Relaxed point defects in SiC (P63mc)

Each is one defect in a periodic cell, named by the atoms that it adds and removes. Nearby atoms may have rearranged, and its site needn't be the most stable one. Unless it was free, the lattice is the bulk crystal's, which may come from another functional.

Te in place of one Si atom (C48Si47Te), loosely relaxed in r2SCAN:
96
Lattice="0 0 10.0763 9.2329 5.3306 0 0 10.6612 0" pbc="T T T"
Si 1.522 2.678 0.006
Si 3.08 10.64 0.006
Te 8.986 5.187 0.096
C 1.551 2.681 1.89
C 4.628 2.672 1.876
C 0.012 5.339 1.876
C 3.091 5.33 1.877
C 6.172 5.346 1.876
C 1.558 8.002 1.877
C 4.629 8.002 1.876
C 7.709 8.009 1.878
C 3.097 10.664 1.89
C 6.161 10.673 1.878
C 7.716 13.333 1.876
C 0.085 0.05 2.177
Si 3.087 1.783 2.518
Si 4.626 4.448 2.508
Si 7.697 4.444 2.533
Si 1.551 4.455 2.513
Si 0.015 7.112 2.51
Si 3.099 7.102 2.507
Si 6.166 7.119 2.51
Si 4.634 9.777 2.514
Si 7.699 9.794 2.507
Si 6.165 12.444 2.508
Si 0.025 1.836 2.582
Si 1.602 9.766 2.582
C 3.08 1.778 4.412
C 1.545 4.449 4.408
C 4.622 4.441 4.396
C 7.692 4.441 4.421
C 0.013 7.115 4.401
C 3.099 7.099 4.393
C 6.169 7.115 4.402
C 4.626 9.775 4.408
C 7.698 9.795 4.394
C 6.157 12.443 4.396
C 0.003 1.812 4.455
C 1.57 9.758 4.454
Si 0.006 0.003 5.029
Si 1.549 2.679 5.049
Si 4.623 2.669 5.027
Si 0.006 5.341 5.028
Si 3.089 5.329 5.026
Si 6.153 5.331 5.021
Si 1.57 7.98 5.026
Si 4.629 7.996 5.028
Si 7.695 8.03 5.027
Si 3.094 10.663 5.049
Si 6.159 10.671 5.026
Si 7.694 13.324 5.02
C 1.541 2.664 6.933
C 4.619 2.666 6.914
C 0.001 5.336 6.917
C 3.08 5.32 6.912
C 6.138 5.329 6.893
C 9.213 5.319 6.938
C 1.572 7.973 6.886
C 4.622 7.993 6.917
C 7.69 8.035 6.888
C 3.078 10.664 6.932
C 6.148 10.667 6.912
C 7.684 13.312 6.892
Si 1.528 0.881 7.538
Si 4.611 6.216 7.549
Si 7.647 6.266 7.48
Si 0.018 8.818 7.479
Si 3.083 8.878 7.542
Si 9.231 8.891 7.543
Si 7.69 11.545 7.549
Si 6.161 14.217 7.53
Si 3.084 3.549 7.551
Si 1.547 6.209 7.55
Si 6.151 8.895 7.55
Si 4.616 11.556 7.551
C 7.467 6.428 9.304
C 0.069 8.578 9.299
C 1.532 0.884 9.449
C 3.077 3.53 9.446
C 1.56 6.159 9.445
C 4.582 6.212 9.443
C 3.078 8.874 9.439
C 6.114 8.931 9.445
C 9.225 8.889 9.44
C 7.671 11.522 9.443
C 4.597 11.559 9.446
C 6.164 14.219 9.424
Si 4.618 2.665 10.065
Si 3.076 5.298 10.07
Si 6.121 5.339 10.058
Si 1.591 7.917 10.056
Si 4.614 7.993 10.065
Si 7.652 8.081 10.058
Si 6.127 10.675 10.07
Si 9.23 10.661 10.065
Si 7.687 13.292 10.057

Te in place of one Si atom (C48Si47Te, charge -2), loosely relaxed in r2SCAN:
96
Lattice="0 0 10.0763 9.2329 5.3306 0 0 10.6612 0" pbc="T T T"
Si 1.538 2.679 0.004
Si 3.064 5.313 0.001
Si 6.149 10.677 0.001
Te 9.124 5.664 0.161
C 1.569 2.673 1.899
C 0.012 5.327 1.88
C 3.094 5.324 1.886
C 6.188 5.337 1.869
C 1.564 7.984 1.886
C 4.625 7.996 1.88
C 7.682 8.015 1.896
C 3.094 10.656 1.89
C 6.164 10.674 1.886
C 4.634 13.329 1.877
C 7.713 13.328 1.877
C 0.061 10.614 2.284
Si 0.015 1.793 2.529
Si 1.555 4.441 2.518
Si 4.631 4.443 2.502
Si 0.018 7.11 2.511
Si 3.095 7.095 2.508
Si 6.164 7.116 2.514
Si 4.637 9.771 2.513
Si 7.694 9.784 2.514
Si 3.093 12.44 2.519
Si 6.17 12.443 2.505
Si 1.592 9.732 2.594
Si 7.705 15.075 2.573
C 0.011 1.811 4.44
C 4.616 4.434 4.39
C 1.549 4.453 4.41
C 0.017 7.118 4.409
C 3.103 7.096 4.403
C 6.171 7.104 4.407
C 4.644 9.767 4.405
C 7.707 9.797 4.4
C 3.087 12.431 4.415
C 6.161 12.438 4.401
C 7.68 15.09 4.45
C 1.598 9.749 4.472
Si 1.545 2.677 5.042
Si 0.012 5.343 5.037
Si 3.09 5.328 5.035
Si 6.146 5.318 5.026
Si 4.636 7.991 5.038
Si 7.712 8.024 5.026
Si 0.016 10.664 5.028
Si 6.171 10.666 5.036
Si 4.626 13.325 5.033
Si 7.696 13.323 5.044
Si 1.576 7.984 5.052
Si 3.114 10.649 5.051
C 1.554 2.673 6.918
C 0.007 5.339 6.919
C 3.081 5.328 6.919
C 6.124 5.313 6.875
C 9.225 5.329 6.94
C 1.569 7.98 6.91
C 4.628 7.994 6.924
C 7.7 8.038 6.88
C 3.107 10.659 6.916
C 6.162 10.665 6.92
C 4.621 13.325 6.92
C 7.69 13.314 6.906
Si 0.005 3.559 7.537
Si 7.624 6.262 7.478
Si 3.085 8.882 7.548
Si 1.565 11.548 7.52
Si 6.168 14.217 7.533
Si 3.089 3.555 7.561
Si 1.544 6.221 7.569
Si 4.623 6.219 7.561
Si 0.017 8.834 7.558
Si 6.165 8.884 7.569
Si 4.63 11.555 7.559
Si 7.703 11.554 7.565
C 7.282 6.459 9.215
C 0.037 8.597 9.336
C -0.001 3.565 9.425
C 6.172 3.563 9.432
C 3.082 8.877 9.443
C 1.742 11.622 9.361
C 3.096 3.56 9.452
C 1.557 6.17 9.459
C 4.546 6.22 9.455
C 6.119 8.946 9.457
C 7.677 11.521 9.456
C 4.64 11.566 9.453
Si 6.092 5.348 10.03
Si 7.722 13.307 10.045
Si 4.628 2.671 10.063
Si 0 5.329 10.059
Si 1.544 7.96 10.052
Si 4.614 7.997 10.063
Si 7.67 8.039 10.061
Si 3.125 10.646 10.066

Te in place of one Si atom (C48Si47Te, charge -1, atomic moments summing to 0.5 μB), loosely relaxed in r2SCAN:
96
Lattice="0 0 10.0763 9.2329 5.3306 0 0 10.6612 0" pbc="T T T"
Te 8.93 5.162 0.116
C 1.549 2.678 1.882
C 4.626 2.67 1.877
C 0.01 5.335 1.876
C 3.084 5.331 1.879
C 6.151 5.345 1.887
C 1.553 8.002 1.877
C 4.626 8.001 1.875
C 7.707 8.003 1.877
C 3.095 10.662 1.883
C 6.16 10.666 1.88
C 7.706 13.316 1.888
C 0.068 10.698 2.205
Si 3.082 1.778 2.513
Si 4.616 4.447 2.512
Si 7.689 4.439 2.518
Si 1.548 4.451 2.508
Si 0.007 7.108 2.511
Si 3.095 7.103 2.507
Si 6.159 7.113 2.511
Si 4.63 9.775 2.509
Si 7.699 9.788 2.507
Si 6.16 12.436 2.512
Si 0.025 1.823 2.577
Si 1.594 9.77 2.578
C 3.075 1.774 4.408
C 4.614 4.437 4.399
C 7.682 4.435 4.419
C 1.543 4.452 4.402
C 0.01 7.114 4.404
C 3.098 7.1 4.394
C 6.167 7.112 4.404
C 4.629 9.771 4.402
C 7.698 9.794 4.394
C 6.151 12.439 4.4
C 0.001 1.81 4.453
C 1.569 9.756 4.454
Si 0 -0.001 5.03
Si 1.544 2.682 5.045
Si 4.616 2.665 5.029
Si 0.006 5.339 5.031
Si 3.085 5.329 5.029
Si 6.151 5.324 5.023
Si 1.568 7.981 5.03
Si 4.628 7.995 5.031
Si 7.696 8.028 5.029
Si 3.096 10.656 5.046
Si 6.158 10.667 5.029
Si 7.688 13.326 5.024
C 1.543 2.675 6.919
C 4.614 2.663 6.912
C 0 5.335 6.919
C 3.08 5.325 6.914
C 6.136 5.326 6.892
C 9.222 5.325 6.942
C 1.57 7.972 6.889
C 4.621 7.992 6.919
C 7.689 8.035 6.887
C 3.089 10.659 6.919
C 6.153 10.666 6.914
C 7.683 13.312 6.894
Si 0.001 3.556 7.54
Si 6.157 3.554 7.53
Si 7.648 6.266 7.487
Si 0.019 8.823 7.489
Si 3.081 8.882 7.541
Si 1.556 11.558 7.549
Si 3.084 3.55 7.554
Si 1.545 6.213 7.553
Si 4.616 6.217 7.557
Si 6.154 8.891 7.553
Si 7.693 11.549 7.557
Si 4.617 11.556 7.554
C 7.429 6.434 9.295
C 0.057 8.558 9.3
C 3.093 3.558 9.447
C 6.154 3.553 9.419
C 1.561 6.166 9.446
C 3.082 8.881 9.439
C 6.12 8.932 9.447
C 9.232 8.889 9.439
C 7.677 11.523 9.45
C 1.657 11.615 9.397
C 4.629 11.56 9.447
C 4.582 6.217 9.45
Si 1.547 2.677 10.063
Si 4.618 2.666 10.06
Si 0 5.331 10.063
Si 3.08 5.312 10.071
Si 6.128 5.332 10.066
Si 1.588 7.928 10.052
Si 4.617 7.995 10.062
Si 7.658 8.072 10.052
Si 3.094 10.662 10.064
Si 6.141 10.675 10.071
Si 7.683 13.305 10.067

Te in place of one Si atom (C48Si47Te, charge +1, atomic moments summing to 0.5 μB), loosely relaxed in r2SCAN:
96
Lattice="0 0 10.0763 9.2329 5.3306 0 0 10.6612 0" pbc="T T T"
Si 1.541 2.702 0.006
Te 9.103 5.256 0.047
Si 3.111 10.644 0.006
C 1.546 2.674 1.888
C 4.622 2.669 1.877
C 0.007 5.336 1.876
C 3.085 5.329 1.876
C 6.167 5.337 1.877
C 1.552 7.998 1.879
C 4.624 7.999 1.876
C 7.703 8.006 1.88
C 3.089 10.663 1.888
C 6.157 10.668 1.877
C 7.706 13.333 1.877
C 0.047 0.027 2.122
Si 3.086 1.782 2.519
Si 4.617 4.442 2.51
Si 1.545 4.455 2.516
Si 0.009 7.108 2.512
Si 3.094 7.1 2.511
Si 6.16 7.115 2.512
Si 4.63 9.772 2.516
Si 7.696 9.791 2.511
Si 6.156 12.439 2.51
Si 0.012 1.837 2.576
Si 7.674 4.43 2.55
Si 1.597 9.753 2.576
C 0.002 1.798 4.446
C 3.079 1.778 4.411
C 1.541 4.448 4.406
C 4.618 4.441 4.398
C 7.69 4.44 4.426
C 0.006 7.112 4.402
C 3.091 7.101 4.397
C 6.163 7.11 4.402
C 1.558 9.764 4.446
C 4.622 9.772 4.406
C 7.695 9.787 4.397
C 6.155 12.44 4.398
Si 0.003 0.002 5.037
Si 1.549 2.679 5.04
Si 4.621 2.668 5.028
Si 0.003 5.336 5.028
Si 3.084 5.329 5.026
Si 6.147 5.331 5.024
Si 1.559 7.98 5.027
Si 4.623 7.995 5.028
Si 7.69 8.021 5.027
Si 3.095 10.663 5.04
Si 6.157 10.667 5.026
Si 7.691 13.318 5.024
C 1.543 2.669 6.924
C 4.618 2.666 6.916
C 0 5.333 6.916
C 3.08 5.323 6.912
C 6.139 5.328 6.9
C 9.221 5.323 6.95
C 1.562 7.976 6.898
C 4.619 7.994 6.916
C 7.689 8.025 6.898
C 3.083 10.662 6.924
C 6.15 10.666 6.912
C 7.684 13.313 6.9
Si 1.549 0.894 7.514
Si -0.001 3.559 7.541
Si 3.085 3.553 7.548
Si 6.157 3.554 7.534
Si 1.546 6.206 7.545
Si 4.609 6.219 7.544
Si 7.65 6.256 7.479
Si 0.011 8.826 7.479
Si 3.083 8.88 7.541
Si 6.148 8.896 7.545
Si 7.691 11.541 7.544
Si 4.621 11.555 7.548
C 7.502 6.38 9.341
C 0.044 8.636 9.341
C 1.59 0.918 9.427
C 3.084 3.545 9.444
C 6.165 3.559 9.434
C 1.555 6.174 9.441
C 4.59 6.22 9.44
C 3.077 8.88 9.44
C 6.124 8.919 9.441
C 9.23 8.885 9.441
C 7.682 11.526 9.44
C 4.613 11.558 9.444
Si 4.617 2.665 10.068
Si -0.001 5.33 10.067
Si 3.079 5.311 10.07
Si 6.103 5.332 10.066
Si 1.594 7.922 10.069
Si 4.616 7.995 10.067
Si 7.658 8.08 10.069
Si 6.139 10.671 10.07
Si 7.669 13.28 10.066

Te in place of one Si atom (C92Si91Te, charge +2), relaxed in r2SCAN:
184
Lattice="1.5388 7.9959 10.0763 10.7717 7.9959 0 -9.2329 10.6612 0" pbc="T T T"
Si 6.156 5.332 0.001
Si -4.618 7.995 0
Si -1.542 7.996 0.004
Si 1.54 7.996 0.004
Si -3.078 10.656 0.004
Si -0.002 10.657 0.008
Si 3.075 10.658 0.004
Si -1.538 13.322 0.004
Si 1.539 13.322 0.005
Si 4.617 13.322 0.001
C 1.67 2.74 1.831
C 9.101 10.737 1.831
C 1.538 18.504 1.832
C -0.001 5.33 1.891
C 3.094 5.345 1.884
C -4.622 7.997 1.888
C -1.541 7.995 1.891
C 1.54 7.995 1.892
C 4.619 8.001 1.888
C 7.694 7.995 1.89
C -6.158 10.661 1.891
C -3.079 10.658 1.891
C -0.003 10.659 1.893
C 3.07 10.659 1.891
C 6.134 10.666 1.884
C -4.595 13.332 1.886
C -1.535 13.32 1.89
C 1.539 13.32 1.891
C 4.614 13.32 1.889
C 7.676 13.342 1.884
C -3.073 15.992 1.89
C -0.004 15.968 1.886
C 3.081 15.968 1.886
Si -1.566 4.513 2.531
Si 1.564 4.512 2.531
Si -3.085 7.121 2.523
Si -0.001 7.119 2.523
Si 3.084 7.121 2.522
Si 6.146 7.103 2.524
Si -4.609 9.767 2.524
Si -1.539 9.771 2.523
Si 1.534 9.773 2.522
Si 4.601 9.774 2.523
Si 7.62 9.758 2.532
Te 10.771 9.772 2.515
Si -6.082 12.424 2.533
Si -3.063 12.432 2.523
Si 0.002 12.433 2.524
Si 3.076 12.433 2.524
Si 6.145 12.441 2.524
Si -4.606 15.108 2.523
Si -1.545 15.088 2.524
Si 1.539 15.086 2.527
Si 4.623 15.088 2.523
Si -0.049 17.71 2.533
Si 3.125 17.709 2.533
C 1.539 4.443 4.415
C 0 7.107 4.415
C 3.078 7.108 4.415
C -4.619 9.771 4.415
C -1.541 9.772 4.415
C 1.537 9.771 4.416
C 4.614 9.772 4.416
C 7.692 9.772 4.416
C -6.155 12.438 4.417
C -3.077 12.436 4.415
C -0.001 12.436 4.417
C 3.077 12.436 4.417
C 6.154 12.437 4.416
C 9.231 12.439 4.415
C -4.614 15.102 4.414
C -1.54 15.102 4.416
C 1.538 15.1 4.419
C 4.616 15.101 4.416
C 7.693 15.105 4.415
C -3.079 17.768 4.416
C -0.001 17.767 4.418
C 3.077 17.767 4.418
C 1.538 20.433 4.573
Si -0.002 5.338 5.044
Si -1.541 7.997 5.038
Si 1.539 7.998 5.037
Si 4.615 7.996 5.04
Si -3.078 10.659 5.039
Si -0.002 10.66 5.036
Si 3.074 10.66 5.037
Si 6.143 10.665 5.042
Si -4.604 13.33 5.045
Si -1.538 13.325 5.039
Si 1.538 13.321 5.039
Si 4.613 13.326 5.039
Si 7.682 13.334 5.044
Si -6.143 15.998 5.042
Si -3.076 15.991 5.042
Si -0.002 15.977 5.046
Si 3.079 15.978 5.046
Si 6.154 15.991 5.042
Si -1.547 18.652 5.048
Si 4.623 18.652 5.049
Si 9.179 10.691 5.09
Si 1.538 18.596 5.092
Si 3.13 21.352 5.09
C 1.538 7.994 6.927
C -3.082 10.659 6.925
C -0.003 10.663 6.927
C 3.078 10.662 6.928
C 6.159 10.659 6.926
C -4.617 13.325 6.928
C -1.54 13.329 6.925
C 1.539 13.329 6.928
C 4.619 13.328 6.925
C 7.694 13.327 6.928
C 10.769 13.323 6.925
C -6.153 15.989 6.925
C -3.078 15.991 6.928
C -0.001 15.991 6.931
C 3.078 15.991 6.931
C 6.155 15.992 6.927
C 9.231 15.991 6.926
C -4.614 18.656 6.927
C -1.538 18.655 6.93
C 4.613 18.656 6.93
C -0.005 21.324 6.949
C 3.082 21.324 6.95
C 1.537 18.649 6.952
Si -0.004 8.884 7.542
Si 3.081 8.883 7.542
Si -1.549 11.554 7.542
Si 1.538 11.554 7.542
Si 4.623 11.554 7.543
Si -7.693 16.873 7.544
Si 7.686 11.556 7.57
Si -3.078 14.215 7.558
Si -0.002 14.213 7.558
Si 3.08 14.213 7.558
Si 6.156 14.218 7.557
Si 9.231 14.216 7.558
Si -4.615 16.879 7.558
Si -1.541 16.876 7.562
Si 1.538 16.866 7.575
Si 4.618 16.877 7.562
Si 7.692 16.88 7.556
Si -3.078 19.544 7.56
Si -0.007 19.541 7.574
Si 3.082 19.54 7.574
Si 6.154 19.544 7.559
Si 1.538 22.215 7.57
Si 4.627 22.214 7.57
C 3.079 8.883 9.448
C -1.556 11.559 9.437
C 1.539 11.553 9.448
C 4.633 11.558 9.438
C 10.77 16.88 9.449
C 3.077 24.857 9.438
C -3.082 14.216 9.451
C -0.001 14.214 9.453
C 3.079 14.214 9.454
C 6.159 14.217 9.451
C 9.235 14.215 9.453
C -4.619 16.88 9.453
C -1.541 16.878 9.455
C 1.538 16.875 9.462
C 4.616 16.879 9.455
C 7.695 16.881 9.452
C -3.078 19.545 9.454
C -0.002 19.542 9.46
C 3.075 19.542 9.46
C 6.15 19.543 9.452
C -1.536 22.212 9.458
C 1.539 22.206 9.457
C 4.618 22.206 9.457
Si 1.538 7.97 9.999
Si -0.023 10.675 9.997
Si 3.1 10.674 9.998
Si -1.545 13.336 10.069
Si 1.539 13.335 10.072
Si 4.623 13.336 10.069
Si 6.155 15.993 10.075
Si 9.227 15.989 10.071
Si -4.611 18.652 10.072
Si 7.683 18.657 10.068
Si -3.068 21.32 10.072
Si 1.534 23.978 10.072
Si 4.621 23.977 10.072
